Relaxed structures from a DFT study of Ru at the Σ9 (221)[1-10] symmetric tilt grain boundary in fcc Cu

They can include metastable forms and reference structures, such as a clean host or a free molecule. Learned potentials proposed many of the starting structures, and made any amorphous part.

A periodic cell (Cu159Ru), relaxed in r2SCAN with the first 24 atoms held:
160
Lattice="5.0567 7.5851 0 -5.0567 7.5851 0 0 0 24.3459" pbc="T T T"
Cu 0 0.867 0.545
Cu -2.528 8.452 0.545
Cu 0 8.452 0.545
Cu 2.528 8.452 0.545
Cu -1.264 2.915 1.049
Cu 1.264 2.915 1.049
Cu -1.264 10.5 1.049
Cu 1.264 10.5 1.049
Cu -2.529 5.087 1.557
Cu 0 5.087 1.557
Cu 2.529 5.087 1.557
Cu 0 12.672 1.557
Cu -3.793 8.88 22.789
Cu -1.264 8.88 22.789
Cu 1.264 8.88 22.789
Cu 3.793 8.88 22.789
Cu -2.529 6.708 23.297
Cu 0 6.707 23.297
Cu 2.529 6.708 23.297
Cu 0 14.293 23.297
Cu -1.264 4.66 23.801
Cu 1.264 4.66 23.801
Cu -1.264 12.245 23.801
Cu 1.264 12.245 23.801
Cu -3.789 7.138 2.215
Cu -1.26 7.137 2.213
Cu 1.268 7.139 2.215
Cu 3.796 7.137 2.214
Cu 0.008 1.668 2.856
Cu -2.52 9.25 2.857
Cu 0.006 9.25 2.857
Cu 2.536 9.254 2.856
Cu -1.256 3.8 3.383
Cu 1.273 3.8 3.383
Cu -1.256 11.384 3.377
Cu 1.271 11.385 3.384
Cu -2.518 5.889 3.986
Cu 0.01 5.889 3.985
Cu 2.537 5.888 3.982
Cu 0.012 13.473 3.983
Cu -3.779 7.978 4.614
Cu -1.251 7.973 4.618
Cu 1.277 7.978 4.613
Cu 3.806 7.98 4.61
Cu 0.017 2.521 5.186
Cu -2.512 10.1 5.182
Cu 0.013 10.101 5.183
Cu 2.543 10.107 5.186
Cu -1.246 4.625 5.77
Cu 1.281 4.625 5.771
Cu -1.248 12.208 5.756
Cu 1.282 12.211 5.773
Cu -2.51 6.708 6.398
Cu 0.023 6.708 6.397
Cu 2.548 6.712 6.385
Cu 0.02 14.298 6.386
Cu -3.774 8.81 6.974
Cu -1.243 8.807 6.974
Cu 1.288 8.811 6.974
Cu 3.814 8.824 6.969
Cu 0.024 3.359 7.549
Cu -2.507 10.932 7.531
Cu 0.025 10.934 7.531
Cu 2.552 10.944 7.549
Cu -1.239 13.018 8.142
Cu 1.291 5.449 8.18
Cu -1.238 5.452 8.182
Cu 1.29 13.035 8.183
Cu -2.506 7.533 8.791
Cu 0.031 7.534 8.79
Cu 2.565 7.53 8.777
Cu 0.018 15.115 8.777
Cu -1.234 2.093 9.308
Cu 1.29 2.081 9.299
Cu -1.236 9.662 9.298
Cu 1.296 9.666 9.299
Cu 2.545 4.168 9.917
Cu 0.045 11.753 9.919
Cu -2.492 4.205 9.952
Cu 0.026 4.205 9.951
Cu -3.741 6.253 10.64
Cu -1.233 6.265 10.626
Cu 1.276 6.252 10.637
Ru 3.825 6.208 10.653
Cu 0.047 0.862 11.1
Cu 2.556 8.448 11.099
Cu -2.485 8.452 11.122
Cu 0.03 8.452 11.12
Cu -1.228 2.896 11.635
Cu 1.297 2.91 11.63
Cu -1.23 10.515 11.619
Cu 1.302 10.495 11.629
Cu -2.496 6.73 12.733
Cu 0.019 6.729 12.732
Cu 2.535 6.762 12.756
Cu 0.043 14.35 12.758
Cu -1.238 4.669 13.209
Cu 1.296 4.68 13.213
Cu -1.238 12.291 13.187
Cu 1.284 12.268 13.21
Cu 0.036 2.511 13.742
Cu -2.495 10.097 13.732
Cu 0.024 10.098 13.732
Cu 2.55 10.098 13.741
Cu -3.756 8.045 14.422
Cu -1.238 8.043 14.402
Cu 1.278 8.045 14.42
Cu 3.817 8.051 14.42
Cu -2.505 5.913 15.034
Cu 0.024 5.914 15.034
Cu 2.551 5.92 15.043
Cu 0.023 13.506 15.044
Cu -1.242 11.374 15.548
Cu -1.241 3.782 15.561
Cu 1.292 3.786 15.559
Cu 1.282 11.372 15.556
Cu 0.024 1.698 16.176
Cu -2.502 9.284 16.176
Cu 0.016 9.285 16.175
Cu 2.547 9.284 16.176
Cu -3.772 7.183 16.805
Cu -1.246 7.183 16.797
Cu 1.28 7.183 16.805
Cu 3.811 7.185 16.806
Cu -2.512 5.054 17.366
Cu 0.017 5.055 17.366
Cu 2.547 5.054 17.368
Cu 0.015 12.639 17.368
Cu -1.248 2.949 17.957
Cu 1.281 2.949 17.952
Cu -1.248 10.536 17.956
Cu 1.279 10.534 17.95
Cu 0.014 0.859 18.579
Cu -2.514 8.444 18.578
Cu 0.013 8.444 18.577
Cu 2.541 8.445 18.578
Cu -3.78 6.333 19.158
Cu -1.252 6.333 19.158
Cu 1.277 6.333 19.158
Cu 3.805 6.333 19.161
Cu -2.518 4.206 19.729
Cu 0.012 4.207 19.729
Cu 2.538 4.207 19.73
Cu 0.011 11.792 19.73
Cu -1.256 2.113 20.362
Cu 1.273 2.114 20.359
Cu -1.256 9.698 20.361
Cu 1.271 9.7 20.359
Cu 0.007 0.021 20.963
Cu -2.522 7.605 20.963
Cu 0.007 7.605 20.963
Cu 2.536 7.606 20.963
Cu -1.258 5.469 21.488
Cu 1.27 5.47 21.489
Cu -1.259 13.054 21.489
Cu 1.269 13.056 21.489
Cu 0.004 3.35 22.132
Cu -2.526 10.935 22.132
Cu 0.002 10.936 22.131
Cu 2.531 10.936 22.131

A periodic cell (Cu159Ru, net moment 0.5 μB), relaxed in r2SCAN with the first 24 atoms held:
160
Lattice="5.0567 7.5851 0 -5.0567 7.5851 0 0 0 24.3459" pbc="T T T"
Cu 0 0.867 0.545
Cu -2.528 8.452 0.545
Cu 0 8.452 0.545
Cu 2.528 8.452 0.545
Cu -1.264 2.915 1.049
Cu 1.264 2.915 1.049
Cu -1.264 10.5 1.049
Cu 1.264 10.5 1.049
Cu -2.529 5.087 1.557
Cu 0 5.087 1.557
Cu 2.529 5.087 1.557
Cu 0 12.672 1.557
Cu -3.793 8.88 22.789
Cu -1.264 8.88 22.789
Cu 1.264 8.88 22.789
Cu 3.793 8.88 22.789
Cu -2.529 6.708 23.297
Cu 0 6.707 23.297
Cu 2.529 6.708 23.297
Cu 0 14.293 23.297
Cu -1.264 4.66 23.801
Cu 1.264 4.66 23.801
Cu -1.264 12.245 23.801
Cu 1.264 12.245 23.801
Cu -3.79 7.143 2.217
Cu -1.261 7.143 2.218
Cu 1.267 7.143 2.216
Cu 3.795 7.143 2.215
Cu 0.007 1.677 2.859
Cu -2.522 9.259 2.86
Cu 0.006 9.262 2.859
Cu 2.534 9.262 2.857
Cu -1.259 3.812 3.386
Cu 1.271 3.812 3.385
Cu -1.258 11.396 3.384
Cu 1.271 11.397 3.386
Cu -2.521 5.906 3.987
Cu 0.007 5.905 3.989
Cu 2.536 5.903 3.986
Cu 0.007 13.49 3.988
Cu -3.783 7.997 4.622
Cu -1.253 7.997 4.624
Cu 1.275 7.997 4.617
Cu 3.803 7.997 4.616
Cu 0.012 2.539 5.189
Cu -2.517 10.124 5.192
Cu 0.01 10.125 5.191
Cu 2.54 10.124 5.191
Cu 1.279 4.647 5.772
Cu -1.252 4.652 5.77
Cu -1.252 12.232 5.771
Cu 1.276 12.237 5.769
Cu -2.514 6.747 6.404
Cu 0.016 6.741 6.399
Cu 2.545 6.738 6.392
Cu 0.015 14.325 6.397
Cu -3.776 8.846 6.989
Cu -1.25 8.846 6.99
Cu 1.279 8.844 6.978
Cu 3.81 8.844 6.978
Cu 0.019 3.385 7.549
Cu 0.014 10.969 7.549
Cu 2.545 10.977 7.541
Cu -2.511 10.968 7.558
Cu -1.247 5.494 8.17
Cu 1.284 5.484 8.174
Cu -1.244 13.068 8.173
Cu 1.286 13.078 8.17
Cu -5.04 7.575 8.789
Cu -2.508 7.591 8.824
Cu 0.025 7.575 8.792
Cu 2.549 7.57 8.784
Cu -1.248 2.124 9.303
Cu 1.287 2.113 9.34
Cu -1.244 9.698 9.34
Cu 1.291 9.709 9.303
Cu -2.505 4.249 9.932
Cu 0.013 4.247 9.927
Cu 2.554 4.243 9.941
Cu 0.035 11.832 9.927
Cu -3.769 6.297 10.601
Cu -1.237 6.297 10.603
Cu 1.289 6.289 10.612
Cu 3.818 6.289 10.611
Cu -0.002 0.891 11.135
Cu 0.057 8.479 11.136
Cu 2.556 8.461 11.113
Ru -2.502 8.49 11.32
Cu -1.254 2.94 11.614
Cu 1.244 3.007 11.626
Cu 1.312 10.525 11.614
Cu -1.186 10.589 11.627
Cu -2.506 6.556 12.75
Cu 0.009 6.692 12.703
Cu 2.551 6.718 12.713
Cu 0.036 14.273 12.703
Cu -1.214 4.604 13.275
Cu 1.294 4.682 13.262
Cu 1.261 12.188 13.276
Cu -1.248 12.265 13.262
Cu 0.03 2.458 13.721
Cu 0.02 10.044 13.723
Cu 2.553 10.038 13.729
Cu -2.504 10.066 13.684
Cu -3.753 8 14.349
Cu -1.261 8.002 14.348
Cu 1.278 7.998 14.393
Cu 3.823 7.998 14.393
Cu 0.013 5.899 15.045
Cu 2.549 5.902 15.049
Cu 0.026 13.483 15.045
Cu -2.508 5.864 15.061
Cu -1.239 3.734 15.579
Cu 1.287 3.754 15.559
Cu -1.25 11.338 15.56
Cu 1.276 11.319 15.58
Cu -2.511 9.247 16.139
Cu 0.027 1.653 16.154
Cu 0.008 9.238 16.155
Cu 2.547 9.237 16.166
Cu -3.773 7.162 16.789
Cu -1.253 7.162 16.79
Cu 1.278 7.158 16.804
Cu 3.811 7.157 16.804
Cu -2.515 5.026 17.377
Cu 0.013 5.032 17.371
Cu 2.542 5.032 17.369
Cu 0.014 12.616 17.372
Cu 1.279 2.921 17.943
Cu -1.252 10.506 17.943
Cu -1.249 2.917 17.952
Cu 1.276 10.502 17.953
Cu 0.012 0.837 18.573
Cu -2.518 8.425 18.569
Cu 0.01 8.422 18.574
Cu 2.54 8.421 18.578
Cu -3.782 6.318 19.156
Cu -1.254 6.318 19.156
Cu 1.273 6.316 19.16
Cu 3.804 6.315 19.16
Cu -2.519 4.189 19.73
Cu 0.01 4.188 19.727
Cu 2.538 4.189 19.723
Cu 0.009 11.772 19.728
Cu -1.258 2.099 20.361
Cu 1.271 2.099 20.356
Cu -1.258 9.684 20.356
Cu 1.27 9.684 20.361
Cu 0.006 0.011 20.962
Cu -2.523 7.596 20.962
Cu 0.004 7.596 20.963
Cu 2.534 7.594 20.963
Cu -1.26 5.462 21.486
Cu 1.269 5.461 21.486
Cu -1.26 13.046 21.487
Cu 1.268 13.047 21.486
Cu 0.003 3.346 22.13
Cu -2.526 10.931 22.127
Cu 0.001 10.93 22.131
Cu 2.53 10.931 22.131

A periodic cell (Cu159Ru), relaxed in r2SCAN with the first 24 atoms held:
160
Lattice="5.0567 7.5851 0 -5.0567 7.5851 0 0 0 24.3459" pbc="T T T"
Cu 0 0.867 0.545
Cu -2.528 8.452 0.545
Cu 0 8.452 0.545
Cu 2.528 8.452 0.545
Cu -1.264 2.915 1.049
Cu 1.264 2.915 1.049
Cu -1.264 10.5 1.049
Cu 1.264 10.5 1.049
Cu -2.529 5.087 1.557
Cu 0 5.087 1.557
Cu 2.529 5.087 1.557
Cu 0 12.672 1.557
Cu -3.793 8.88 22.789
Cu -1.264 8.88 22.789
Cu 1.264 8.88 22.789
Cu 3.793 8.88 22.789
Cu -2.529 6.708 23.297
Cu 0 6.707 23.297
Cu 2.529 6.708 23.297
Cu 0 14.293 23.297
Cu -1.264 4.66 23.801
Cu 1.264 4.66 23.801
Cu -1.264 12.245 23.801
Cu 1.264 12.245 23.801
Cu -3.788 7.14 2.217
Cu -1.26 7.14 2.217
Cu 1.268 7.14 2.217
Cu 3.797 7.14 2.219
Cu 0.008 1.671 2.858
Cu -2.521 9.254 2.859
Cu 0.008 9.257 2.857
Cu 2.536 9.258 2.857
Cu -1.254 3.807 3.384
Cu 1.273 3.807 3.381
Cu -1.256 11.392 3.382
Cu 1.273 11.392 3.384
Cu -2.517 5.897 3.988
Cu 0.011 5.897 3.99
Cu 2.538 5.898 3.986
Cu 0.011 13.482 3.991
Cu -3.78 7.985 4.62
Cu -1.249 7.986 4.62
Cu 1.278 7.989 4.619
Cu 3.806 7.99 4.619
Cu 0.019 2.529 5.187
Cu -2.513 10.113 5.186
Cu 0.014 10.115 5.187
Cu 2.545 10.119 5.19
Cu -1.246 4.636 5.774
Cu 1.281 4.635 5.766
Cu -1.245 12.221 5.766
Cu 1.282 12.222 5.775
Cu -2.507 6.724 6.401
Cu 0.02 6.725 6.399
Cu 2.549 6.719 6.388
Cu 0.022 14.31 6.401
Cu -3.768 8.832 6.978
Cu -1.247 8.833 6.978
Cu 1.278 8.84 6.977
Cu 3.821 8.839 6.977
Cu 0.021 3.372 7.548
Cu -2.506 10.959 7.545
Cu 0.024 10.957 7.548
Cu 2.552 10.958 7.557
Cu 1.276 5.448 8.177
Cu -1.243 5.463 8.184
Cu -1.225 13.034 8.18
Cu 1.294 13.048 8.184
Cu -5.003 7.558 8.794
Cu -2.502 7.557 8.788
Cu -0.002 7.558 8.791
Ru 2.553 7.56 8.823
Cu -1.226 2.129 9.333
Cu 1.297 2.116 9.312
Cu -1.242 9.701 9.312
Cu 1.281 9.716 9.332
Cu -2.498 4.234 9.962
Cu 0.031 4.233 9.958
Cu 2.558 4.232 9.954
Cu 0.029 11.818 9.958
Cu -3.761 6.281 10.627
Cu -1.236 6.282 10.627
Cu 1.286 6.272 10.654
Cu 3.83 6.274 10.652
Cu 0.039 0.872 11.132
Cu -2.492 8.454 11.12
Cu 0.032 8.456 11.129
Cu 2.565 8.482 11.202
Cu -1.219 2.938 11.636
Cu 1.302 2.918 11.629
Cu -1.232 10.502 11.629
Cu 1.29 10.521 11.637
Cu -2.504 6.722 12.725
Cu 0.016 6.714 12.733
Cu 2.551 6.701 12.738
Cu 0.032 14.299 12.733
Cu -1.245 4.669 13.234
Cu 1.282 4.662 13.226
Cu -1.236 12.246 13.225
Cu 1.292 12.254 13.234
Cu 0.028 2.487 13.734
Cu -2.501 10.08 13.737
Cu 0.028 10.072 13.734
Cu 2.557 10.072 13.725
Cu -3.769 8.025 14.402
Cu -1.24 8.025 14.402
Cu 1.29 8.022 14.397
Cu 3.815 8.022 14.396
Cu -2.507 5.908 15.04
Cu 0.023 5.904 15.043
Cu 2.55 5.899 15.042
Cu 0.019 13.489 15.043
Cu -1.242 3.769 15.561
Cu 1.282 3.766 15.562
Cu -1.24 11.351 15.562
Cu 1.285 11.354 15.561
Cu 0.018 1.677 16.171
Cu -2.508 9.264 16.169
Cu 0.022 9.263 16.17
Cu 2.549 9.266 16.165
Cu -3.776 7.171 16.801
Cu -1.247 7.171 16.8
Cu 1.282 7.172 16.8
Cu 3.809 7.172 16.799
Cu -2.512 5.044 17.369
Cu 0.017 5.044 17.371
Cu 2.545 5.041 17.366
Cu 0.015 12.629 17.371
Cu -1.248 2.937 17.951
Cu 1.278 2.936 17.952
Cu -1.249 10.521 17.952
Cu 1.279 10.522 17.95
Cu 0.012 0.848 18.578
Cu -2.516 8.434 18.576
Cu 0.013 8.433 18.578
Cu 2.541 8.436 18.574
Cu -3.781 6.326 19.159
Cu -1.252 6.326 19.159
Cu 1.277 6.326 19.159
Cu 3.803 6.326 19.158
Cu -2.518 4.198 19.728
Cu 0.011 4.199 19.729
Cu 2.539 4.199 19.728
Cu 0.01 11.784 19.728
Cu -1.257 2.107 20.358
Cu 1.271 2.106 20.36
Cu -1.256 9.692 20.36
Cu 1.272 9.692 20.359
Cu 0.005 0.015 20.963
Cu -2.522 7.601 20.963
Cu 0.008 7.601 20.964
Cu 2.535 7.603 20.962
Cu -1.259 5.465 21.488
Cu 1.27 5.466 21.488
Cu -1.259 13.052 21.488
Cu 1.269 13.05 21.488
Cu 0.002 3.348 22.13
Cu -2.526 10.934 22.13
Cu 0.003 10.933 22.13
Cu 2.531 10.933 22.131

A periodic cell (Cu159Ru), relaxed in r2SCAN with the first 24 atoms held:
160
Lattice="5.0567 7.5851 0 -5.0567 7.5851 0 0 0 24.3459" pbc="T T T"
Cu 0 0.867 0.545
Cu -2.528 8.452 0.545
Cu 0 8.452 0.545
Cu 2.528 8.452 0.545
Cu -1.264 2.915 1.049
Cu 1.264 2.915 1.049
Cu -1.264 10.5 1.049
Cu 1.264 10.5 1.049
Cu -2.529 5.087 1.557
Cu 0 5.087 1.557
Cu 2.529 5.087 1.557
Cu 0 12.672 1.557
Cu -3.793 8.88 22.789
Cu -1.264 8.88 22.789
Cu 1.264 8.88 22.789
Cu 3.793 8.88 22.789
Cu -2.529 6.708 23.297
Cu 0 6.707 23.297
Cu 2.529 6.708 23.297
Cu 0 14.293 23.297
Cu -1.264 4.66 23.801
Cu 1.264 4.66 23.801
Cu -1.264 12.245 23.801
Cu 1.264 12.245 23.801
Cu -3.788 7.14 2.216
Cu -1.262 7.14 2.217
Cu 1.268 7.141 2.214
Cu 3.796 7.141 2.213
Cu 0.008 1.672 2.86
Cu -2.521 9.261 2.857
Cu 0.007 9.258 2.861
Cu 2.537 9.258 2.858
Cu -1.255 3.806 3.385
Cu 1.272 3.806 3.385
Cu -1.254 11.39 3.386
Cu 1.273 11.391 3.385
Cu -2.519 5.896 3.989
Cu 0.01 5.897 3.984
Cu 2.539 5.897 3.984
Cu 0.01 13.482 3.985
Cu -3.776 7.991 4.614
Cu -1.254 7.991 4.615
Cu 1.278 7.989 4.616
Cu 3.808 7.988 4.616
Cu 0.017 2.531 5.194
Cu -2.513 10.12 5.197
Cu 0.016 10.116 5.195
Cu 2.546 10.116 5.19
Cu -1.245 4.635 5.774
Cu 1.281 4.637 5.771
Cu -1.247 12.222 5.771
Cu 1.28 12.22 5.773
Cu -2.508 6.722 6.394
Cu 0.016 6.726 6.388
Cu 2.549 6.729 6.392
Cu 0.026 14.31 6.389
Cu -3.77 8.834 6.974
Cu -1.242 8.834 6.974
Cu 1.285 8.833 6.979
Cu 3.817 8.833 6.978
Cu 0.023 3.376 7.557
Cu -2.505 10.964 7.57
Cu 0.026 10.96 7.559
Cu 2.552 10.957 7.553
Cu -1.24 5.46 8.182
Cu 1.28 5.474 8.17
Cu 1.292 13.044 8.182
Cu -1.229 13.059 8.169
Cu -5.028 7.554 8.774
Cu -2.502 7.552 8.773
Cu 0.026 7.555 8.774
Cu 2.556 7.559 8.779
Cu -1.238 2.105 9.314
Cu 1.28 2.085 9.313
Cu -1.224 9.671 9.314
Cu 1.294 9.69 9.314
Cu -2.498 4.218 9.96
Cu 0.012 4.224 9.977
Ru 2.558 4.222 10.013
Cu 0.048 11.81 9.979
Cu -3.754 6.284 10.609
Cu -1.239 6.284 10.609
Cu 1.28 6.309 10.614
Cu 3.839 6.307 10.615
Cu 0.026 0.857 11.119
Cu -2.494 8.435 11.116
Cu 0.044 8.442 11.119
Cu 2.564 8.448 11.121
Cu -1.237 2.9 11.643
Cu 1.306 10.484 11.643
Cu 1.276 2.865 11.669
Cu -1.207 10.45 11.668
Cu -2.503 6.699 12.72
Cu 0.016 6.707 12.719
Cu 2.554 6.699 12.711
Cu 0.035 14.291 12.718
Cu -1.242 4.653 13.233
Cu 1.289 4.659 13.204
Cu -1.238 12.244 13.202
Cu 1.292 12.238 13.233
Cu -2.5 10.081 13.75
Cu 2.557 10.071 13.748
Cu 0.018 2.488 13.76
Cu 0.039 10.073 13.76
Cu -3.767 8.021 14.392
Cu -1.24 8.021 14.391
Cu 1.293 8.009 14.392
Cu 3.814 8.009 14.391
Cu -2.506 5.904 15.038
Cu 0.024 5.899 15.03
Cu 2.552 5.893 15.027
Cu 0.021 13.483 15.03
Cu -1.244 3.767 15.571
Cu 1.284 3.77 15.561
Cu -1.24 11.355 15.56
Cu 1.288 11.353 15.572
Cu 0.019 1.671 16.171
Cu -2.507 9.262 16.166
Cu 0.023 9.256 16.171
Cu 2.549 9.258 16.166
Cu -3.777 7.168 16.796
Cu -1.245 7.169 16.795
Cu 1.283 7.165 16.795
Cu 3.81 7.165 16.795
Cu -2.511 5.044 17.37
Cu 0.016 5.043 17.368
Cu 2.545 5.043 17.364
Cu 0.017 12.628 17.368
Cu 1.279 2.934 17.949
Cu -1.247 10.519 17.949
Cu -1.249 2.933 17.953
Cu 1.28 10.519 17.952
Cu 0.013 0.846 18.578
Cu -2.515 8.432 18.572
Cu 0.014 8.431 18.578
Cu 2.542 8.431 18.572
Cu -3.78 6.325 19.157
Cu -1.252 6.325 19.157
Cu 1.276 6.323 19.156
Cu 3.805 6.324 19.156
Cu -2.518 4.198 19.727
Cu 0.011 4.197 19.728
Cu 2.539 4.198 19.724
Cu 0.011 11.782 19.728
Cu -1.258 2.106 20.36
Cu 1.273 2.107 20.359
Cu -1.258 9.692 20.358
Cu 1.273 9.691 20.359
Cu 0.007 0.014 20.963
Cu -2.522 7.601 20.962
Cu 0.007 7.6 20.963
Cu 2.535 7.599 20.96
Cu -1.259 5.465 21.487
Cu 1.27 5.465 21.487
Cu -1.259 13.05 21.487
Cu 1.27 13.05 21.487
Cu 0.003 3.348 22.13
Cu -2.526 10.935 22.129
Cu 0.002 10.932 22.13
Cu 2.531 10.934 22.13

A periodic cell (Cu159Ru), relaxed in r2SCAN with the first 24 atoms held:
160
Lattice="5.0567 7.5851 0 -5.0567 7.5851 0 0 0 24.3459" pbc="T T T"
Cu 0 0.867 0.545
Cu -2.528 8.452 0.545
Cu 0 8.452 0.545
Cu 2.528 8.452 0.545
Cu -1.264 2.915 1.049
Cu 1.264 2.915 1.049
Cu -1.264 10.5 1.049
Cu 1.264 10.5 1.049
Cu -2.529 5.087 1.557
Cu 0 5.087 1.557
Cu 2.529 5.087 1.557
Cu 0 12.672 1.557
Cu -3.793 8.88 22.789
Cu -1.264 8.88 22.789
Cu 1.264 8.88 22.789
Cu 3.793 8.88 22.789
Cu -2.529 6.708 23.297
Cu 0 6.707 23.297
Cu 2.529 6.708 23.297
Cu 0 14.293 23.297
Cu -1.264 4.66 23.801
Cu 1.264 4.66 23.801
Cu -1.264 12.245 23.801
Cu 1.264 12.245 23.801
Cu -3.789 7.139 2.214
Cu -1.26 7.139 2.204
Cu 1.269 7.14 2.216
Cu 3.797 7.14 2.216
Cu 0.007 1.671 2.86
Cu -2.522 9.256 2.855
Cu 0.01 9.255 2.856
Cu 2.538 9.256 2.86
Cu -1.256 3.802 3.386
Cu 1.271 3.806 3.38
Cu -1.256 11.393 3.378
Cu 1.274 11.391 3.381
Cu -2.517 5.896 3.979
Cu 0.008 5.896 3.98
Cu 2.538 5.898 3.986
Cu 0.011 13.483 3.986
Cu -3.779 7.986 4.619
Cu -1.252 7.982 4.601
Cu 1.278 7.986 4.62
Cu 3.806 7.986 4.621
Cu 0.016 2.526 5.192
Cu -2.515 10.116 5.178
Cu 0.016 10.117 5.179
Cu 2.542 10.111 5.192
Cu -1.248 4.633 5.767
Cu 1.276 4.638 5.764
Cu -1.248 12.228 5.765
Cu 1.286 12.223 5.763
Cu -2.51 6.717 6.389
Cu 0.021 6.718 6.389
Cu 2.547 6.724 6.4
Cu 0.021 14.309 6.4
Cu -1.244 8.817 6.935
Cu -3.772 8.831 6.98
Cu 1.285 8.831 6.982
Cu 3.813 8.83 6.983
Cu 0.018 3.374 7.55
Cu -2.518 10.966 7.528
Cu 0.033 10.966 7.528
Cu 2.555 10.959 7.55
Cu -1.24 5.462 8.178
Cu 1.289 5.462 8.179
Cu -1.239 13.047 8.182
Cu 1.288 13.047 8.179
Cu -2.513 7.54 8.779
Cu 0.034 7.54 8.78
Cu 2.558 7.552 8.79
Cu 0.02 15.137 8.79
Cu -1.237 2.108 9.315
Cu 1.264 2.107 9.316
Ru -1.238 9.697 9.319
Cu 1.318 9.693 9.317
Cu -2.496 4.233 9.962
Cu 0.027 4.233 9.961
Cu 2.547 4.248 9.964
Cu 0.04 11.833 9.965
Cu -3.76 6.29 10.62
Cu -1.235 6.284 10.617
Cu 1.291 6.291 10.62
Cu 3.823 6.286 10.622
Cu 0.029 0.866 11.136
Cu 2.567 8.451 11.135
Cu -2.505 8.444 11.158
Cu 0.044 8.445 11.155
Cu -1.23 2.914 11.629
Cu 1.297 2.913 11.633
Cu 1.3 10.498 11.635
Cu -1.23 10.526 11.668
Cu -2.504 6.682 12.729
Cu 0.025 6.684 12.728
Cu 2.547 6.703 12.723
Cu 0.031 14.287 12.723
Cu -1.239 4.647 13.232
Cu 1.292 4.649 13.239
Cu 1.286 12.233 13.24
Cu -1.239 12.255 13.261
Cu 0.03 2.481 13.733
Cu -2.498 10.074 13.75
Cu 2.555 10.066 13.734
Cu 0.026 10.076 13.751
Cu -3.763 8.016 14.39
Cu -1.24 8.01 14.397
Cu 1.283 8.017 14.388
Cu 3.818 8.012 14.396
Cu -2.504 5.895 15.045
Cu 0.02 5.896 15.044
Cu 2.546 5.905 15.047
Cu 0.027 13.49 15.048
Cu -1.243 3.759 15.566
Cu 1.284 3.764 15.571
Cu -1.243 11.35 15.579
Cu 1.288 11.349 15.571
Cu 0.022 1.67 16.166
Cu -2.508 9.255 16.17
Cu 0.021 9.255 16.169
Cu 2.548 9.255 16.165
Cu -3.773 7.169 16.801
Cu -1.247 7.167 16.803
Cu 1.28 7.168 16.8
Cu 3.81 7.168 16.804
Cu -2.511 5.039 17.373
Cu 0.015 5.04 17.373
Cu 2.545 5.041 17.372
Cu 0.016 12.626 17.373
Cu -1.249 2.93 17.952
Cu 1.279 2.932 17.952
Cu -1.249 10.514 17.956
Cu 1.279 10.517 17.952
Cu 0.013 0.846 18.578
Cu -2.516 8.431 18.579
Cu 0.012 8.431 18.579
Cu 2.54 8.432 18.577
Cu -3.781 6.322 19.159
Cu -1.252 6.323 19.162
Cu 1.276 6.323 19.159
Cu 3.804 6.324 19.161
Cu -2.517 4.195 19.73
Cu 0.01 4.195 19.731
Cu 2.54 4.196 19.73
Cu 0.01 11.781 19.729
Cu -1.257 2.105 20.361
Cu 1.272 2.106 20.36
Cu -1.257 9.689 20.364
Cu 1.271 9.691 20.36
Cu 0.008 0.015 20.963
Cu -2.523 7.599 20.964
Cu 0.007 7.599 20.964
Cu 2.535 7.6 20.963
Cu -1.26 5.465 21.489
Cu 1.27 5.464 21.488
Cu -1.259 13.05 21.489
Cu 1.269 13.049 21.488
Cu 0.002 3.348 22.133
Cu -2.526 10.933 22.132
Cu 0.003 10.933 22.131
Cu 2.531 10.932 22.133
